Relaxed structures: Im-3m Na(111) on P63/mmc AlTi4N3(0001)

1 cell of Na(111) on 4 of AlTi4N3(0001), with [01-1] along [11-20]; the film is strained by +0.7% and +0.7% in the plane and −0.1% along its normal. The learned potential PET-MAD placed the film on the substrate, for up to three pairs of terminations. DFT then relaxed up to 6 Å on each side of the interface, with the rest of the substrate held and the rest of the film rigid, and the same atoms of each slab alone.

The interface (Al4N12Na10Ti16), relaxed in r2SCAN+rVV10:
42
Lattice="5.957 0 0 -2.9785 5.1589 0 0 0 35.84" pbc="T T F"
Al 1.485 0.855 7.068
Al 4.464 0.855 7.068
Al -0.004 3.435 7.068
Al 2.975 3.435 7.068
Ti 1.485 2.578 9.289
Ti 4.464 2.578 9.289
Ti -0.004 5.157 9.289
Ti 2.974 5.157 9.289
N -0.004 1.719 10.442
N 2.975 1.719 10.442
N -1.493 4.298 10.442
N 1.486 4.298 10.442
Ti 1.482 0.859 11.637
Ti 4.461 0.859 11.637
Ti -0.007 3.438 11.637
Ti 2.972 3.438 11.637
N 2.972 0 12.875
N 5.949 0 12.875
N 1.482 2.58 12.875
N 4.46 2.579 12.876
Ti -0.004 1.719 14.136
Ti 2.968 1.719 14.136
Ti -1.496 4.301 14.135
Ti 1.483 4.298 14.137
N 1.486 0.86 15.354
N 4.462 0.856 15.352
N -0.005 3.438 15.354
N 2.969 3.44 15.355
Ti 4.454 2.579 16.449
Ti -0.002 0.006 16.463
Ti 1.478 2.58 16.474
Ti -0.007 5.157 16.467
Na 1.695 0.87 19.308
Na 1.7 4.417 19.279
Na -1.133 2.634 19.364
Na 2.8 2.702 22.118
Na -0.165 4.422 22.849
Na -0.166 0.984 24.173
Na 2.812 2.704 25.413
Na -0.167 4.427 26.724
Na -0.17 0.99 27.701
Na 2.816 2.715 28.864

The strained slab of Im-3m Na(111) alone (Na10), relaxed in r2SCAN+rVV10:
10
Lattice="5.957 0 0 -2.9785 5.1589 0 0 0 24" pbc="T T F"
Na 2.779 2.686 6.743
Na -0.197 4.391 8.011
Na -0.195 0.95 8.899
Na 2.79 2.696 10.243
Na -0.17 4.411 11.547
Na -0.143 0.982 12.567
Na 2.834 2.703 13.807
Na -0.145 4.425 15.118
Na -0.147 0.988 16.094
Na 2.838 2.714 17.257

The interface (Al4N12Na10Ti16), relaxed in r2SCAN+rVV10:
42
Lattice="5.957 0 0 -2.9785 5.1589 0 0 0 35.84" pbc="T T F"
Ti 1.491 2.573 7.053
Ti 4.47 2.573 7.053
Ti 0.002 5.153 7.053
Ti 2.98 5.153 7.053
N 1.49 0.859 8.187
N 4.469 0.859 8.187
N 0.001 3.439 8.187
N 2.98 3.439 8.187
Ti 0 1.719 9.418
Ti 2.979 1.719 9.418
Ti -1.489 4.298 9.418
Ti 1.49 4.298 9.418
N -1.485 2.578 10.656
N 1.493 2.578 10.656
N -2.974 5.158 10.656
N 0.004 5.158 10.656
Ti 1.499 0.856 11.906
Ti 4.475 0.853 11.905
Ti 0.011 3.438 11.905
Ti 2.985 3.437 11.905
N 0.008 1.716 13.106
N 2.982 1.716 13.107
N -1.483 4.3 13.107
N 1.495 4.297 13.116
Ti -1.486 2.579 14.242
Ti 2.981 0 14.27
Ti 1.495 2.576 14.266
Ti -2.973 5.157 14.267
Al 1.488 0.861 16.54
Al 4.481 0.909 16.462
Al -0.027 3.407 16.461
Al 3.02 3.414 16.465
Na 1.508 4.306 19.009
Na -1.482 2.605 19.241
Na 1.505 0.902 20.164
Na 1.52 4.434 22.134
Na -1.458 2.72 22.865
Na 1.525 1.005 24.225
Na 1.525 4.445 25.465
Na -1.451 2.728 26.776
Na 1.528 1.011 27.752
Na 1.537 4.448 28.916
